Relaxed structures from a DFT study of an O vacancy holding one H in amorphous InGaZnO4

They can include metastable forms and reference structures, such as a clean host or a free molecule. Learned potentials proposed many of the starting structures, and made any amorphous part.

A periodic cell (Ga24HIn24O95Zn24, charge +1), relaxed in r2SCAN:
168
Lattice="12.9318 0 0 0 12.9318 0 0 0 12.9318" pbc="T T T"
In 7.809 3.542 0.037
O 10.615 7.892 0.073
O 11.191 1.574 0.178
Zn 11.081 6.053 0.224
Zn 2.652 9.649 0.228
O 0.116 6.168 0.32
O 4.395 8.741 0.278
O 7.979 1.422 0.404
In 6.359 7.192 0.408
O 1.758 11.639 0.506
O 2.444 1.405 0.637
O 7.756 5.592 0.671
Ga 1.618 3.045 0.849
O 5.063 0.967 0.851
Ga 3.283 5.463 0.894
O 0.952 9.087 0.9
Ga 0.153 10.786 1.022
In 5.585 10.255 1.09
O 4.955 5.888 1.429
In 11.122 3.297 1.473
Ga 0.542 7.447 1.549
Ga 8.661 11.525 1.558
Zn 10.683 8.809 1.72
Zn 2.727 12.791 1.787
O 8.991 3.339 1.906
O 6.766 8.7 1.888
O 6.843 11.829 1.913
O 0.194 2.958 2.035
O 10.827 5.401 2.096
O 2.631 4.112 2.174
O 4.071 11.337 2.295
In 8.759 5.38 2.432
O 1.947 6.531 2.352
O 9.518 10.112 2.377
O 9.625 12.836 2.446
In 8.411 1.505 2.684
O 12.466 10.964 2.734
O 12.185 8.005 2.83
In 5.321 0.181 2.932
O 6.452 1.937 3.159
Zn 5.334 5.509 3.217
O 3.185 0.857 3.377
Ga 1.493 4.849 3.473
O 9.185 7.265 3.545
In 7.97 9.098 3.524
Zn 10.881 11.793 3.516
O 2.266 9.112 3.583
O 11.155 2.561 3.72
Ga 0.059 2.36 3.825
Ga 2.758 7.4 3.785
Zn 0.304 9.578 3.842
Zn 3.384 2.731 3.905
O 7.149 5.132 3.942
In 11.204 6.425 3.946
Ga 3.537 10.459 3.853
O 4.502 7.04 4.116
O 12.766 5.113 4.247
O 1.582 3.223 4.473
O 4.644 4.098 4.514
O 5.109 9.82 4.463
O 0.312 0.702 4.564
O 9.685 5.015 4.728
In 6.575 3.213 4.778
Ga 2.076 0.291 4.938
O 2.11 6.019 4.945
O 8.161 10.564 4.932
O 2.47 11.448 4.938
O 8.547 2.23 4.981
Ga 8.213 6.325 4.99
O 5.475 12.671 4.993
Ga 10.136 3.237 5.062
O 7.106 7.853 5.087
Ga 5.327 8.252 5.393
O 10.718 12.013 5.394
Zn 6.404 11.077 5.618
O 0.264 9.415 5.733
Zn 3.897 5.641 5.764
O 3.129 1.496 5.892
Ga 0.473 5.496 6.027
O 11.659 6.654 6.095
Zn 12.18 12.884 6.236
Ga 9.344 11.172 6.369
Zn 1.574 10.691 6.53
In 4.919 0.736 6.696
Zn 8.132 1.329 6.687
O 6.284 2.499 6.749
O 4.531 7.241 6.734
O 10.604 3.395 6.816
O 8.511 6.481 6.774
Ga 12.705 8.075 6.822
O 7.757 12.321 6.801
O 0.5 3.894 6.927
O 1.07 12.571 6.929
O 9.576 9.397 7.043
O 5.965 9.523 6.982
In 2.228 2.792 7.191
In 7.789 8.447 7.219
O 3.407 4.567 7.317
In 10.154 5.393 7.337
O 0.946 6.655 7.455
O 2.488 9.876 7.966
O 11.815 0.937 8.079
In 4.25 8.793 8.128
O 10.089 11.626 8.148
In 5.113 3.732 8.229
O 4.068 1.941 8.38
In 12.123 3.095 8.357
O 5.209 12.475 8.375
H 8.786 4.634 8.519
O 12.27 8.589 8.503
O 8.583 1.202 8.65
Zn 2.539 5.88 8.656
Zn 10.649 9.774 8.682
Ga 10.267 0.331 8.943
In 7.232 12.303 8.854
In 0.808 0.066 8.953
O 1.268 2.257 9.016
O 11.397 5.133 9.004
O 7.391 7.677 9.12
Zn 12.632 6.593 9.219
Zn 7.949 5.821 9.411
O 2.992 7.567 9.4
O 6.577 4.231 9.603
In 1.264 9.328 9.592
O 0.141 11.134 9.676
Ga 4.472 0.71 9.761
Zn 7.583 2.388 9.937
O 3.906 4.49 9.926
O 7.702 10.65 9.927
O 5.111 9.285 10.032
O 3.04 12.391 10.143
O 11.249 2.76 10.221
O 1.19 5.294 10.159
Ga 6.918 9.014 10.324
O 6.346 0.813 10.46
In 2.222 3.437 10.645
O 10.218 9.328 10.569
O 10.264 12.733 10.739
Ga 10.226 4.327 10.776
O 9.35 5.99 10.76
O 0.21 7.805 10.847
Zn 4.131 10.85 10.793
Ga 5.357 4.713 11.046
O 0.224 0.562 11.085
Zn 9.244 10.898 11.12
Zn 12.004 11.838 11.135
O 3.615 1.748 11.17
O 8.743 3.202 11.172
O 2.614 9.648 11.218
In 3.932 7.838 11.257
O 5.529 6.456 11.499
Zn 9.233 7.746 11.511
Ga 12.187 2.125 11.672
Ga 1.054 6.356 11.677
Zn 11.775 8.916 11.714
In 2.122 0.194 11.885
O 7.493 8.492 11.988
O 0.733 3.125 12.122
O 5.326 11.371 12.238
O 5.806 3.423 12.292
Zn 9.618 0.713 12.439
O 10.94 4.306 12.494
O 2.68 6.611 12.481
In 6.57 0.057 12.555
O 11.832 10.677 12.647
O 3.17 3.881 12.718
O 8.579 11.826 12.679
Ga 4.321 2.346 12.832

A periodic cell (Ga24HIn24O95Zn24, charge +1), relaxed in HSE06:
168
Lattice="12.9318 0 0 0 12.9318 0 0 0 12.9318" pbc="T T T"
In 7.724 3.492 0.119
O 10.627 7.877 0.053
O 11.159 1.584 0.162
Zn 2.677 9.611 0.212
Zn 11.118 6.045 0.271
O 0.133 6.214 0.298
O 4.431 8.72 0.267
In 6.357 7.172 0.405
O 7.925 1.391 0.471
O 1.785 11.656 0.474
O 2.418 1.426 0.588
O 7.72 5.543 0.705
O 4.992 0.921 0.846
Ga 1.586 3.057 0.835
Ga 3.288 5.458 0.871
O 0.992 9.108 0.936
Ga 0.199 10.805 1.019
In 5.596 10.22 1.135
O 4.948 5.883 1.43
In 11.093 3.265 1.511
Ga 0.56 7.465 1.55
Ga 8.656 11.533 1.564
Zn 10.698 8.832 1.682
Zn 2.849 12.816 1.697
O 8.97 3.319 1.944
O 6.777 8.671 1.897
O 6.844 11.808 1.948
O 0.165 2.914 2.015
O 2.587 4.132 2.14
O 10.816 5.384 2.123
O 9.502 10.1 2.347
O 4.09 11.322 2.32
In 8.761 5.369 2.437
O 1.948 6.551 2.361
O 9.614 12.839 2.458
In 8.404 1.491 2.727
O 12.479 10.975 2.718
O 12.18 8.01 2.807
In 5.346 0.154 2.961
O 6.447 1.917 3.172
Zn 5.346 5.53 3.221
O 3.223 0.875 3.344
Ga 1.496 4.871 3.47
O 9.182 7.249 3.538
In 7.992 9.086 3.519
Zn 10.905 11.815 3.499
O 2.276 9.119 3.616
O 11.155 2.563 3.738
Ga 0.06 2.364 3.812
Ga 2.768 7.407 3.787
Zn 0.309 9.586 3.834
Zn 3.384 2.76 3.856
O 7.161 5.119 3.95
In 11.211 6.435 3.937
Ga 3.533 10.469 3.883
O 4.507 7.051 4.116
O 12.775 5.129 4.235
O 1.586 3.227 4.43
O 0.329 0.709 4.547
O 4.652 4.101 4.493
O 5.094 9.823 4.498
O 9.699 5.027 4.749
In 6.561 3.21 4.773
Ga 2.102 0.322 4.851
O 2.122 6.019 4.933
O 8.165 10.547 4.923
O 8.532 2.236 4.984
Ga 8.214 6.327 4.982
O 2.494 11.489 4.962
O 5.487 12.674 5.013
Ga 10.122 3.241 5.066
O 7.112 7.853 5.079
Ga 5.338 8.248 5.397
O 10.704 12.023 5.375
Zn 6.414 11.065 5.625
O 0.273 9.462 5.725
Zn 3.894 5.643 5.769
O 3.095 1.488 5.897
Ga 0.472 5.511 6.019
O 11.695 6.706 6.046
Zn 12.17 12.876 6.213
Ga 9.351 11.166 6.359
Zn 1.581 10.731 6.554
In 4.879 0.738 6.688
Zn 8.091 1.316 6.69
O 6.254 2.49 6.731
O 4.543 7.24 6.73
O 10.582 3.404 6.811
O 8.515 6.487 6.761
Ga 12.745 8.107 6.799
O 7.778 12.299 6.814
O 0.504 3.892 6.891
O 5.979 9.502 6.998
O 0.994 12.564 6.982
O 9.558 9.404 7.052
In 2.213 2.789 7.194
In 7.793 8.438 7.217
O 3.42 4.543 7.313
In 10.166 5.418 7.28
O 0.983 6.687 7.411
O 2.501 9.859 7.964
O 11.751 1.011 8.106
In 4.258 8.782 8.13
O 10.148 11.63 8.118
In 5.097 3.699 8.241
In 12.098 3.176 8.35
O 4.05 1.921 8.378
O 5.215 12.495 8.351
H 8.799 4.615 8.491
O 12.32 8.647 8.475
Zn 2.552 5.881 8.641
O 8.537 1.175 8.668
Zn 10.655 9.769 8.672
O 11.482 5.223 8.828
In 7.204 12.281 8.848
In 0.658 0.136 8.946
Ga 10.226 0.322 8.934
O 1.235 2.288 9.008
O 7.438 7.665 9.119
Zn 12.675 6.652 9.177
Zn 7.968 5.796 9.38
O 3.05 7.544 9.391
O 6.566 4.181 9.609
In 1.285 9.39 9.6
O 0.187 11.19 9.75
Ga 4.465 0.694 9.767
O 3.906 4.466 9.921
O 7.7 10.645 9.92
Zn 7.547 2.358 9.97
O 5.141 9.252 10.028
O 11.245 2.878 10.241
O 1.209 5.317 10.154
O 3.146 12.343 10.236
Ga 6.943 8.992 10.32
O 6.314 0.777 10.492
In 2.203 3.454 10.642
O 10.215 9.329 10.565
O 10.247 12.74 10.732
O 9.355 5.928 10.762
O 0.236 7.843 10.821
Ga 10.121 4.258 10.916
Zn 4.194 10.805 10.853
Ga 5.346 4.676 11.049
O 0.198 0.616 11.087
O 3.567 1.766 11.139
Zn 9.229 10.901 11.122
In 3.962 7.809 11.243
O 2.65 9.605 11.212
Zn 11.987 11.875 11.177
O 8.694 3.097 11.28
O 5.528 6.412 11.513
Zn 9.254 7.712 11.499
Ga 12.164 2.179 11.683
Ga 1.07 6.394 11.655
Zn 11.777 8.924 11.701
In 2.094 0.192 11.845
O 7.507 8.434 11.973
O 0.711 3.174 12.117
O 5.767 3.385 12.304
O 5.4 11.305 12.289
Zn 9.573 0.739 12.436
O 2.687 6.622 12.477
In 6.544 0.037 12.585
O 10.91 4.289 12.575
O 3.159 3.885 12.704
O 11.866 10.672 12.659
O 8.579 11.837 12.689
Ga 4.262 2.317 12.814
